Relaxed structures: P4/mmm FePt(001) on Fd-3m ZnAl2O4(100)

4 cells of FePt(001) on 1 of ZnAl2O4(100), with [010] along [011]; the film is strained by +4.5% and +4.5% in the plane and −5.0% along its normal. The learned potential PET-MAD placed the film on the substrate, for up to three pairs of terminations. DFT then relaxed up to 6 Å on each side of the interface, with the rest of the substrate held and the rest of the film rigid, and the same atoms of each slab alone.

The interface (18 Al, 16 Fe, 36 O, 16 Pt and 9 Zn atoms), relaxed in r2SCAN+rVV10:
95
Lattice="5.7 0 0 0 5.7 0 0 0 46.08" pbc="T T F"
O 1.222 3.282 6.911
O 4.199 5.044 7.403
Al 5.586 4.091 7.492
Zn 2.373 2.898 8.299
Al 4.188 5.674 9.125
O 5.65 1.139 9.206
O 2.756 1.27 9.332
O 0.074 4.367 9.266
O 2.735 4.435 9.492
Al 1.321 0.015 9.552
Zn 5.686 2.701 10.334
O 4.08 0.008 11.195
O 1.575 0.033 11.34
Al 2.866 1.433 11.357
Al 2.852 4.278 11.358
O 1.579 2.838 11.466
O 4.114 2.848 11.457
Zn 5.621 0 12.372
O 2.85 1.587 13.256
O 2.85 4.113 13.256
Al 1.425 2.85 13.371
Al 4.275 2.85 13.371
O 0 1.587 13.485
O 0 4.113 13.485
Zn 2.85 0 14.378
O 1.263 2.85 15.271
O 4.437 2.85 15.271
Al 0 1.425 15.386
Al 0 4.275 15.386
O 1.263 0 15.501
O 4.437 0 15.501
Zn 2.85 2.85 16.394
O 0 1.263 17.287
O 0 4.437 17.287
Al 1.425 0 17.401
Al 4.275 0 17.401
O 2.85 1.263 17.516
O 2.85 4.437 17.516
Zn 0 2.85 18.409
O 1.587 0 19.302
O 4.113 0 19.302
Al 2.85 1.425 19.416
Al 2.85 4.275 19.416
O 1.587 2.85 19.531
O 4.113 2.85 19.531
Zn 0.001 0 20.437
O 2.853 1.585 21.315
O 2.853 4.116 21.315
Al 1.435 2.85 21.44
Al 4.268 2.85 21.423
O 0.001 4.099 21.55
O 0.001 1.602 21.55
Zn 2.942 0 22.44
O 1.296 2.85 23.34
Al 5.654 1.427 23.443
O 4.393 2.85 23.377
Al 5.654 4.273 23.442
O 1.316 0 23.546
O 4.519 0 23.494
Zn 2.841 2.85 24.58
Al 1.249 0 25.317
O 0.207 1.43 25.357
O 0.207 4.271 25.357
Fe 4.928 1.61 26.9
Fe 4.928 4.091 26.901
Fe 2.37 1.588 26.982
Fe 2.371 4.113 26.982
Pt 0.806 0 28.452
Pt 3.664 0 28.538
Pt 0.775 2.85 28.763
Pt 3.631 2.85 28.883
Fe 2.2 1.266 30.385
Fe 5.098 1.264 30.378
Fe 2.2 4.435 30.386
Fe 5.098 4.437 30.378
Pt 0.798 0 32.153
Pt 3.648 0 32.153
Pt 0.798 2.85 32.153
Pt 3.648 2.85 32.153
Fe 2.223 1.425 33.916
Fe 5.073 1.425 33.916
Fe 2.223 4.275 33.916
Fe 5.073 4.275 33.916
Pt 0.798 0 35.679
Pt 3.648 0 35.679
Pt 0.798 2.85 35.679
Pt 3.648 2.85 35.679
Fe 2.223 1.425 37.441
Fe 5.073 1.425 37.441
Fe 2.223 4.275 37.441
Fe 5.073 4.275 37.441
Pt 0.798 0 39.204
Pt 3.648 0 39.204
Pt 0.798 2.85 39.204
Pt 3.648 2.85 39.204

The strained slab of P4/mmm FePt(001) alone (16 Fe and 16 Pt atoms), relaxed in r2SCAN+rVV10:
32
Lattice="5.7 0 0 0 5.7 0 0 0 25.6" pbc="T T F"
Fe 2.027 1.424 6.622
Fe 4.877 1.424 6.622
Fe 2.027 4.275 6.77
Fe 4.877 4.275 6.77
Pt 0.602 0.025 8.392
Pt 3.452 0.025 8.392
Pt 0.602 2.824 8.392
Pt 3.452 2.824 8.392
Fe 2.027 1.425 10.16
Fe 4.877 1.425 10.16
Fe 2.027 4.275 10.151
Fe 4.877 4.275 10.151
Pt 0.602 0 11.919
Pt 3.452 0 11.919
Pt 0.602 2.85 11.919
Pt 3.452 2.85 11.919
Fe 2.027 1.425 13.681
Fe 4.877 1.425 13.681
Fe 2.027 4.275 13.681
Fe 4.877 4.275 13.681
Pt 0.602 0 15.444
Pt 3.452 0 15.444
Pt 0.602 2.85 15.444
Pt 3.452 2.85 15.444
Fe 2.027 1.425 17.207
Fe 4.877 1.425 17.207
Fe 2.027 4.275 17.207
Fe 4.877 4.275 17.207
Pt 0.602 0 18.969
Pt 3.452 0 18.969
Pt 0.602 2.85 18.969
Pt 3.452 2.85 18.969

The interface (18 Al, 16 Fe, 36 O, 16 Pt and 9 Zn atoms), relaxed in r2SCAN+rVV10:
95
Lattice="5.7 0 0 0 5.7 0 0 0 46.08" pbc="T T F"
O 1.256 3.025 6.774
O 4.094 4.468 7.283
Al 5.627 3.745 7.45
Zn 2.728 3.066 7.915
O 5.605 1.133 8.952
Al 4.187 5.598 9.011
O 2.794 1.261 9.096
O 0.087 4.39 9.108
Al 1.339 0.063 9.322
O 2.712 4.457 9.339
Zn 5.699 2.673 10.159
O 4.083 0.008 11.016
O 1.557 0.072 11.126
Al 2.865 1.448 11.141
Al 2.824 4.29 11.178
O 1.567 2.847 11.286
O 4.112 2.855 11.267
Zn 5.629 0.003 12.187
O 2.85 1.587 13.067
O 2.85 4.113 13.067
Al 1.425 2.85 13.182
Al 4.275 2.85 13.182
O 0 1.587 13.296
O 0 4.113 13.296
Zn 2.85 0 14.19
O 1.263 2.85 15.083
O 4.437 2.85 15.083
Al 0 1.425 15.197
Al 0 4.275 15.197
O 1.263 0 15.312
O 4.437 0 15.312
Zn 2.85 2.85 16.205
O 0 1.263 17.098
O 0 4.437 17.098
Al 1.425 0 17.212
Al 4.275 0 17.212
O 2.85 1.263 17.327
O 2.85 4.437 17.327
Zn 0 2.85 18.22
O 1.587 0 19.113
O 4.113 0 19.113
Al 2.85 1.425 19.228
Al 2.85 4.275 19.228
O 1.587 2.85 19.342
O 4.113 2.85 19.342
Zn 5.699 0.002 20.216
O 2.848 1.578 21.147
O 2.849 4.123 21.146
Al 1.437 2.85 21.245
Al 4.269 2.851 21.235
O 0.017 1.592 21.322
O 0.018 4.109 21.317
Zn 2.881 0.001 22.346
O 4.452 2.855 23.145
Al 5.662 1.397 23.181
O 1.218 2.852 23.172
Al 5.669 4.307 23.171
O 4.54 5.697 23.277
O 1.254 0.004 23.527
Zn 2.854 2.857 24.293
Al 1.802 0.03 25.336
O 2.903 1.365 25.426
O 2.769 4.299 25.488
Fe 3.729 1.58 27.111
Fe 3.727 4.116 27.115
Fe 0.575 4.176 27.149
Fe 0.559 1.519 27.158
Pt 2.148 0.001 28.69
Pt 2.156 2.848 28.83
Pt 4.985 5.695 28.822
Pt 5.019 2.849 29.027
Fe 0.778 1.356 30.607
Fe 3.521 1.366 30.6
Fe 0.778 4.342 30.607
Fe 3.517 4.331 30.6
Pt 2.148 2.849 32.375
Pt 4.998 2.849 32.375
Pt 2.148 5.699 32.375
Pt 4.998 5.699 32.375
Fe 0.723 1.424 34.138
Fe 3.573 1.424 34.138
Fe 0.723 4.274 34.138
Fe 3.573 4.274 34.138
Pt 2.148 2.849 35.9
Pt 4.998 2.849 35.9
Pt 2.148 5.699 35.9
Pt 4.998 5.699 35.9
Fe 0.723 1.424 37.663
Fe 3.573 1.424 37.663
Fe 0.723 4.274 37.663
Fe 3.573 4.274 37.663
Pt 2.148 2.849 39.426
Pt 4.998 2.849 39.426
Pt 2.148 5.699 39.426
Pt 4.998 5.699 39.426
